Relaxed structures: amorphous Fe48Co22Ni19P11

A learned potential made each cell by melting and quenching, and DFT then relaxed it at 0 K.

A cell of the glass, with its volume free (Co21Fe47Ni19P11), relaxed in r2SCAN:
98
Lattice="10.4009 0 0 0 10.4009 0 0 0 10.4009" pbc="T T T"
Co 3.695 4.454 0.007
Co 1.362 8.695 0.252
Fe 6.067 4.114 0.43
Fe 3.115 6.745 0.5
Ni 10.342 2.424 0.617
Fe 6.989 1.87 0.755
Fe 2.558 2.404 0.844
Fe 8.463 3.818 0.923
Fe 9.861 10.36 0.915
Fe 5.094 0.363 1.05
P 1.915 0.241 1.21
Co 3.548 9.096 1.216
Fe 7.402 6.082 1.506
Ni 9.395 7.817 1.527
Co 10.16 5.348 1.642
Fe 5.757 7.877 1.57
Fe 7.4 9.8 1.716
Co 4.62 2.918 1.875
Co 5.034 5.5 2.037
P 0.954 3.591 2.137
Fe 1.273 7.129 2.107
Fe 2.74 5.029 2.231
Ni 8.56 1.517 2.497
Fe 0.66 1.365 2.773
Ni 6.932 3.856 2.817
Fe 3.788 7.573 2.896
Fe 6.097 1.506 3.027
Ni 1.687 9.307 3.002
Fe 3.645 0.922 3.085
Fe 9.707 9.714 3.204
Co 9.513 3.402 3.345
Fe 5.441 9.403 3.411
Ni 2.536 3.033 3.539
Fe 8.676 5.662 3.5
Fe 7.849 8.088 3.453
Ni 0.788 5.161 3.873
Ni 6.138 6.588 3.976
Co 10.224 7.524 4.059
Fe 7.566 0.11 4.23
Fe 4.865 3.409 4.228
P 4.024 5.717 4.177
Co 2.17 7.142 4.492
P 1.667 0.781 4.666
Fe 3.338 9.511 4.771
Fe 7.714 2.5 4.858
P 7.052 4.751 4.992
Fe 9.735 1.046 5.069
Fe 0.748 3.041 5.214
Fe 5.346 0.726 5.277
Fe 4.538 7.694 5.483
Ni 6.603 8.741 5.541
Co 8.911 9.193 5.55
Co 9.367 4.581 5.599
Fe 2.522 4.713 5.596
Fe 0.954 9.179 5.599
Fe 3.282 2.036 5.664
Co 8.229 6.856 5.723
Ni 5.157 5.339 6.11
Fe 0.59 6.291 6.086
Ni 5.922 2.956 6.398
Co 7.342 0.719 6.704
Fe 9.202 2.558 6.941
Ni 2.5 7.572 6.865
Fe 1.292 1.24 6.981
Co 3.17 10.073 7.021
P 3.874 3.625 7.102
Ni 7.53 4.595 7.144
P 10.027 8.124 7.141
Fe 5.315 9.31 7.415
Ni 0.815 4.321 7.481
Fe 9.644 0.084 7.555
Fe 4.693 1.386 7.626
Co 6.639 6.901 7.723
P 4.494 6.978 7.71
Co 7.766 8.905 7.811
Fe 9.15 6.195 7.867
Co 1.313 9.284 8.186
Fe 2.953 5.44 8.333
Ni 5.364 4.453 8.451
Ni 2.595 2.806 8.716
Fe 7.062 2.824 8.72
P 0.401 2.524 8.759
Fe 1.067 6.791 8.886
Co 6.353 0.526 9.03
Ni 9.328 4.032 9.035
Co 3.287 8.198 9.104
Ni 8.857 1.456 9.377
Ni 7.448 5.341 9.448
Fe 9.778 8.485 9.42
Fe 3.433 0.162 9.466
Co 1.11 0.686 9.588
Fe 5.546 8.823 9.77
Fe 4.747 2.277 9.911
P 8.07 9.867 9.908
Fe 5.31 6.379 9.953
Co 7.571 7.666 10.083
Fe 1.273 4.621 10.181
P 9.422 6.21 10.221

A cell of the glass, with its volume free (Co23Fe49Ni19P11), relaxed in r2SCAN:
102
Lattice="10.5456 0 0 0 10.5456 0 0 0 10.5456" pbc="T T T"
P 8.598 6.577 0.3
Fe 1.317 0.603 0.428
Ni 7.081 2.185 0.442
Fe 4.331 8.329 0.354
Co 6.539 7.289 0.622
Ni 3.652 0.113 0.693
Fe 0.65 2.813 0.847
Co 9.835 4.818 0.888
Fe 5.966 10.134 1.086
Co 1.573 5.331 1.226
Ni 10.504 9.316 1.192
Co 4.787 2.162 1.288
Co 4.22 6.234 1.271
Ni 8.313 0.146 1.64
Fe 5.79 4.331 1.631
Fe 2.13 7.511 1.804
Fe 8.893 2.776 1.941
Ni 3.187 3.938 1.999
Fe 10.149 6.958 2.01
Ni 7.842 5.661 2.298
Fe 8.054 8.282 2.268
Fe 2.228 9.831 2.359
Fe 2.5 1.783 2.519
P 6.606 1.614 2.561
P 5.903 6.767 2.644
Fe 0.095 0.84 2.66
Fe 4.543 8.639 2.754
Fe 0.576 3.716 3.009
Co 4.437 0.593 3.154
Ni 6.661 10.017 3.38
Fe 3.685 5.908 3.503
Ni 0.269 8.828 3.533
Fe 4.794 3.196 3.633
P 9.15 4.517 3.611
Ni 1.166 6.236 3.629
Co 7.334 3.232 3.846
Ni 8.403 1.035 3.913
Co 2.581 8.11 4.103
Ni 6.066 5.389 4.264
Fe 9.223 6.774 4.252
P 8.733 9.103 4.314
Fe 2.436 4.041 4.377
Co 6.695 7.894 4.455
P 1.297 1.982 4.566
Co 2.256 10.45 4.598
Fe 5.949 1.317 4.984
Co 9.827 2.661 5.037
Fe 4.883 9.615 5.043
Fe 10.211 0.163 5.214
Ni 4.575 7.204 5.226
Fe 3.543 1.951 5.323
Co 0.162 5.013 5.396
Ni 8.193 4.773 5.636
P 6.242 3.751 5.735
Fe 0.418 7.824 5.748
Fe 2.328 6.202 5.77
Co 7.495 10.087 5.779
Fe 4.134 4.613 5.962
Fe 7.921 2.041 6.243
Co 8.112 7.604 6.269
Fe 2.912 8.819 6.336
Ni 1.553 1.104 6.657
Fe 1.672 3.641 6.682
Fe 6.122 6.051 6.721
Co 3.998 0.277 6.923
P 9.404 5.99 6.947
Fe 5.913 8.4 7.046
P 0.511 9.738 7.132
Ni 5.482 2.457 7.267
Co 9.69 1.074 7.437
Fe 9.807 3.575 7.393
Fe 6.207 0.198 7.531
Co 3.808 6.836 7.503
Ni 1.005 5.901 7.717
Fe 3.259 2.387 7.997
Fe 7.352 4.276 8.022
Fe 8.337 9.601 7.983
Co 9.871 7.812 8.123
Co 3.307 4.658 8.28
Fe 1.727 8.116 8.263
Ni 7.59 1.973 8.595
Fe 4.051 9.017 8.644
Fe 7.568 7.014 8.677
Fe 2.401 0.219 8.807
Co 0.777 2.012 8.904
Co 9.451 5.455 9.064
Fe 5.304 6.239 9.301
Co 0.133 9.753 9.321
Fe 1.162 4.321 9.443
Co 6.224 8.932 9.421
Fe 4.975 1.07 9.463
Fe 5.455 3.477 9.485
Fe 9.24 3.216 9.802
Fe 2.72 6.593 9.792
P 7.327 0.234 9.87
Fe 0.349 7.131 10.228
Fe 9.499 0.912 10.358
Fe 2.898 2.43 10.416
Ni 7.394 4.75 10.422
Fe 8.582 8.831 10.36
P 3.739 4.587 10.497
Ni 2.099 8.938 10.484

A cell of the glass, with its volume free (Co21Fe47Ni19P11), relaxed in r2SCAN:
98
Lattice="10.4163 0 0 0 10.4163 0 0 0 10.4163" pbc="T T T"
Ni 3.079 1.44 0.19
Co 5.543 5.073 0.264
Fe 3.689 8.869 0.319
Co 7.842 5.503 0.456
P 1.91 3.29 0.555
Ni 1.891 5.548 0.645
Co 1.337 9.812 0.609
Ni 5.83 7.51 0.743
Co 9.33 10.276 0.836
Co 0.679 1.634 1.302
P 3.786 6.549 1.286
Ni 10.035 8.004 1.277
Ni 7.182 1.295 1.44
Fe 3.913 3.974 1.569
Fe 9.896 5.676 1.716
Fe 7.457 9.319 1.76
Fe 8.97 3.039 1.852
Co 6.369 3.553 1.93
Co 1.952 7.838 1.9
P 5.265 9.985 2.054
Ni 7.808 7.072 2.217
Fe 2.945 10.293 2.337
Co 1.021 4.048 2.407
Fe 5.678 5.843 2.598
P 8.993 0.706 2.791
Fe 2.669 2.261 2.848
P 7.894 4.95 2.789
Fe 5.125 1.777 2.855
Fe 0.605 9.755 2.947
Fe 4.244 8.059 2.964
Fe 2.98 5.975 3.361
Co 8.977 8.719 3.434
Ni 0.638 6.511 3.565
Fe 0.277 2.078 3.667
Fe 4.558 3.893 3.847
Co 6.382 8.354 3.844
Fe 7.026 0.215 3.956
Ni 9.588 4.319 4.028
Ni 2.201 8.471 4.204
Fe 4.389 10.347 4.332
Fe 8.264 2.271 4.39
Ni 6.822 4.192 4.519
Co 1.996 0.613 4.574
Fe 1.666 4.146 4.631
Fe 8.111 6.527 4.66
Ni 5.347 6.327 4.881
Fe 9.753 0.219 5.036
Fe 3.462 2.301 5.286
Ni 10.363 8.013 5.252
P 3.561 5.166 5.441
Fe 5.945 1.776 5.615
Fe 8.026 8.847 5.565
Fe 4.074 8.287 5.673
Fe 10.346 5.613 5.801
Co 2.064 6.723 5.888
Fe 0.183 2.738 6.094
Co 5.995 9.812 6.085
Fe 8.461 3.825 6.347
Ni 5.071 3.85 6.293
Fe 1.616 9.424 6.319
Co 8.103 1.023 6.59
Ni 6.804 5.429 6.638
P 6.322 7.554 6.566
Co 3.812 0.083 6.795
P 2.003 1.454 6.872
P 9.662 9.181 7.003
Fe 2.494 3.962 7.091
Ni 4.333 6.27 7.192
Fe 8.739 6.884 7.278
Co 0.049 0.681 7.507
Fe 0.631 7.406 7.636
Co 6.843 2.711 7.798
Fe 0.046 4.663 7.922
Co 5.978 0.619 8.049
Fe 4.093 2.239 7.979
Fe 2.875 8.196 7.997
Fe 7.572 9.163 8.083
Ni 5.17 8.613 8.22
Ni 9.205 2.582 8.395
Fe 5.499 4.432 8.514
Co 2.023 5.768 8.549
Fe 8.116 4.862 8.65
Fe 1.344 2.557 8.815
Co 6.539 6.657 8.844
Fe 1.989 10.343 8.821
P 4.212 0.089 9.187
Fe 10.046 9.01 9.246
Fe 7.902 0.782 9.486
Fe 3.424 4.015 9.514
Fe 4.048 6.584 9.52
P 10.319 0.993 9.682
Fe 10.002 6.372 9.694
Co 1.576 7.719 9.965
Ni 7.557 3.176 10.182
Fe 8.01 7.98 10.206
Fe 5.407 2.287 10.271
Fe 10.117 3.906 10.312
Ni 6.041 9.84 10.293

A cell of the glass, with its volume free (Co23Fe49Ni19P11), relaxed in r2SCAN:
102
Lattice="10.5825 0 0 0 10.5825 0 0 0 10.5825" pbc="T T T"
Fe 9.725 5.286 0.09
Fe 2.549 1.02 0.41
Fe 1.234 7.464 0.427
Fe 9.253 7.593 0.351
Ni 0.002 9.683 0.447
Fe 8.047 9.791 0.417
Ni 3.277 6.111 0.799
Ni 5.684 9.449 0.915
Fe 8.886 1.512 1.014
Fe 0.647 3.084 0.969
Co 2.957 3.643 1.001
Co 7.49 5.772 1.086
Fe 5.239 4.487 1.318
Fe 3.559 8.647 1.309
Co 5.541 7.009 1.413
P 0.525 0.833 1.588
Ni 4.671 1.895 1.553
P 6.826 2.572 1.761
Fe 8.928 3.842 1.853
Fe 0.745 5.563 1.87
Ni 7.7 8.224 2.106
Fe 6.703 0.35 2.435
Co 10.534 8.099 2.394
Fe 1.807 9.715 2.533
P 2.155 7.26 2.588
Fe 9.148 6.215 2.677
Fe 9.391 10.228 2.688
Fe 2.425 1.679 2.859
Co 4.103 0.01 3.019
P 1.563 3.855 3.027
Co 10.527 2.266 3.126
Ni 4.173 6.305 3.133
Ni 5.472 8.625 3.28
Fe 3.725 3.702 3.376
Fe 8.264 2.011 3.638
Fe 6.848 6.687 3.725
Fe 5.722 2.478 3.921
Fe 7.652 4.362 3.905
P 7.384 9.457 3.936
Fe 10.18 4.473 4.018
P 5.479 4.889 4.117
Co 3.238 8.432 4.117
Ni 9.08 8.174 4.28
Ni 0.747 0.255 4.428
Fe 2.081 5.818 4.469
Fe 0.932 8.446 4.788
Fe 3.71 1.509 4.983
P 8.756 6.18 5.007
Fe 8.96 0.12 5.076
Co 6.393 0.498 5.138
Fe 1.693 3.592 5.346
Ni 10.086 2.199 5.426
Fe 4.923 6.993 5.397
Fe 4.793 9.437 5.686
Fe 7.499 2.601 5.923
Fe 4.007 4.594 5.875
Ni 2.543 9.988 5.949
P 1.691 1.412 6.035
Fe 7.108 8.471 5.969
Fe 9.25 4.271 6.18
Fe 6.693 5.422 6.163
Fe 0.382 6.321 6.212
Ni 2.735 7.209 6.308
P 5.318 2.31 6.361
Fe 9.634 8.689 6.586
Co 10.557 0.321 7.031
Ni 7.77 0.023 7.1
Co 8.639 6.556 7.182
Ni 4.731 0.525 7.449
Co 3.315 2.75 7.385
Co 2.094 5 7.402
Ni 1.297 8.654 7.439
Co 0.738 2.723 7.514
Fe 9.046 2.254 7.676
Co 4.401 6.133 7.66
Co 5.556 4.047 7.849
Fe 6.333 7.334 7.884
Ni 3.861 8.833 7.87
Co 7.885 4.281 8.168
Fe 10.436 4.759 8.199
Fe 2.454 0.615 8.259
Ni 6.64 1.892 8.288
Ni 8.461 8.673 8.655
Fe 10.528 7.126 8.811
P 10.472 9.593 8.846
Fe 6.259 9.669 8.798
Co 2.421 6.954 8.865
Fe 8.599 0.628 9.267
P 8.145 6.265 9.275
Fe 1.971 3.005 9.396
Co 3.723 4.716 9.421
Fe 4.453 2.393 9.624
Co 0.483 1.113 9.672
Co 9.736 3.091 9.775
Co 5.943 5.445 9.767
Fe 4.508 7.647 9.815
Fe 2.182 9.265 9.793
Fe 4.323 10.481 9.952
Co 1.394 5.148 10.052
Fe 7.333 3.394 10.25
Co 6.887 7.774 10.315
Ni 6.488 1.03 10.571
